Relaxed structures: Fm-3m Ag(111) on Pm-3m TiRu(111)

9 cells of Ag(111) on 4 of TiRu(111), with [01-1] along [10-1]; the film is strained by +0.1% and +0.1% in the plane and +0.1% along its normal. The learned potential PET-MAD placed the film on the substrate, for up to three pairs of terminations. DFT then relaxed up to 6 Å on each side of the interface, with the rest of the substrate held and the rest of the film rigid, and the same atoms of each slab alone.

The strained slab of Fm-3m Ag(111) alone (Ag45), relaxed in r2SCAN+rVV10:
45
Lattice="8.6652 0 0 -4.3326 7.5043 0 0 0 23.04" pbc="T T F"
Ag 0.139 1.858 6.813
Ag 3.028 1.859 6.812
Ag 5.918 1.855 6.812
Ag -1.303 4.357 6.812
Ag 1.584 4.36 6.81
Ag 4.475 4.359 6.811
Ag -2.746 6.861 6.811
Ag 0.14 6.862 6.811
Ag 3.032 6.859 6.81
Ag 0.14 0.188 9.173
Ag 3.03 0.19 9.174
Ag 5.916 0.186 9.172
Ag -1.308 2.688 9.175
Ag 1.584 2.688 9.173
Ag 4.475 2.691 9.172
Ag -2.75 5.193 9.173
Ag 0.138 5.191 9.174
Ag 3.027 5.19 9.172
Ag 1.581 1.022 11.52
Ag 4.47 1.022 11.52
Ag 7.358 1.022 11.52
Ag 0.137 3.523 11.52
Ag 3.025 3.523 11.52
Ag 5.914 3.523 11.52
Ag -1.307 6.024 11.52
Ag 1.581 6.024 11.52
Ag 4.47 6.024 11.52
Ag 0.141 1.855 13.87
Ag 3.029 1.855 13.87
Ag 5.918 1.855 13.87
Ag -1.303 4.356 13.87
Ag 1.585 4.356 13.87
Ag 4.474 4.356 13.87
Ag -2.747 6.857 13.87
Ag 0.141 6.857 13.87
Ag 3.029 6.857 13.87
Ag 0.139 0.189 16.23
Ag 3.027 0.189 16.23
Ag 5.915 0.189 16.23
Ag -1.305 2.69 16.23
Ag 1.583 2.69 16.23
Ag 4.471 2.69 16.23
Ag -2.75 5.191 16.23
Ag 0.139 5.191 16.23
Ag 3.027 5.191 16.23

The interface (Ag45Ru28Ti28), relaxed in r2SCAN+rVV10:
101
Lattice="8.6652 0 0 -4.3326 7.5043 0 0 0 35.84" pbc="T T F"
Ru 2.169 1.251 6.601
Ru 6.501 1.251 6.601
Ru 0.002 5.003 6.601
Ru 4.335 5.003 6.601
Ti 2.166 3.748 7.221
Ti 6.498 3.748 7.221
Ti -0.001 7.5 7.221
Ti 4.332 7.5 7.221
Ru -0.001 2.502 8.161
Ru 4.332 2.502 8.161
Ru -2.167 6.254 8.161
Ru 2.165 6.254 8.161
Ti 2.166 1.249 8.937
Ti 6.499 1.249 8.937
Ti 0 5.001 8.937
Ti 4.332 5.001 8.937
Ru -2.166 3.751 9.877
Ru 2.166 3.751 9.877
Ru -4.333 7.503 9.877
Ru 0 7.503 9.877
Ti 0 2.501 10.733
Ti 4.332 2.501 10.733
Ti -2.167 6.253 10.733
Ti 2.166 6.253 10.733
Ru 2.166 1.251 11.64
Ru 6.499 1.251 11.64
Ru 0 5.003 11.64
Ru 4.333 5.003 11.64
Ti 0 0 12.525
Ti 4.333 0 12.525
Ti -2.166 3.752 12.525
Ti 2.166 3.752 12.525
Ru -0.008 2.506 13.396
Ru 4.336 2.507 13.397
Ru -2.169 6.248 13.397
Ru 2.165 6.255 13.398
Ti 2.163 1.253 14.239
Ti 6.495 1.248 14.287
Ti 0.001 5.008 14.287
Ti 4.325 5.008 14.285
Ru 4.334 0 15.153
Ru 8.65 0.002 15.154
Ru 2.157 3.766 15.154
Ru 6.488 3.759 15.185
Ti -0.028 2.518 16.073
Ti 4.349 2.519 16.078
Ti -2.172 6.231 16.078
Ti 2.164 6.256 16.086
Ru 2.168 1.251 16.764
Ru 6.502 1.248 16.939
Ru 0.005 5.003 16.939
Ru 4.328 5.006 16.937
Ti 0.099 0.074 17.645
Ti 4.236 0.058 17.638
Ti 2.151 3.632 17.645
Ti 6.478 3.763 17.73
Ag 2.166 6.26 19.015
Ag 2.171 1.258 19.608
Ag 5.136 1.332 19.791
Ag 7.878 1.305 19.829
Ag 0.652 3.799 19.833
Ag 3.704 3.795 19.808
Ag -0.744 6.159 19.798
Ag 5.071 6.169 19.815
Ag -2.152 3.756 20.278
Ag 0.761 2.075 22.131
Ag 3.627 2.073 22.13
Ag 2.199 4.594 22.118
Ag -2.137 7.098 22.133
Ag 0.76 7.079 22.084
Ag 3.631 7.076 22.12
Ag 6.52 2.014 22.315
Ag -0.64 4.621 22.316
Ag 5.033 4.611 22.324
Ag 0.773 0.4 24.535
Ag 3.661 0.4 24.535
Ag 6.55 0.4 24.535
Ag -0.671 2.902 24.535
Ag 2.217 2.902 24.535
Ag 5.106 2.902 24.535
Ag -2.115 5.403 24.535
Ag 0.773 5.403 24.535
Ag 3.661 5.403 24.535
Ag -0.667 1.233 26.886
Ag 2.221 1.233 26.886
Ag 5.109 1.233 26.886
Ag -2.112 3.735 26.886
Ag 0.777 3.735 26.886
Ag 3.665 3.735 26.886
Ag -3.556 6.236 26.886
Ag -0.667 6.236 26.886
Ag 2.221 6.236 26.886
Ag 0.775 2.069 29.246
Ag 3.663 2.069 29.246
Ag 6.551 2.069 29.246
Ag -0.67 4.57 29.246
Ag 2.219 4.57 29.246
Ag 5.107 4.57 29.246
Ag -2.114 7.072 29.246
Ag 0.775 7.072 29.246
Ag 3.663 7.072 29.246
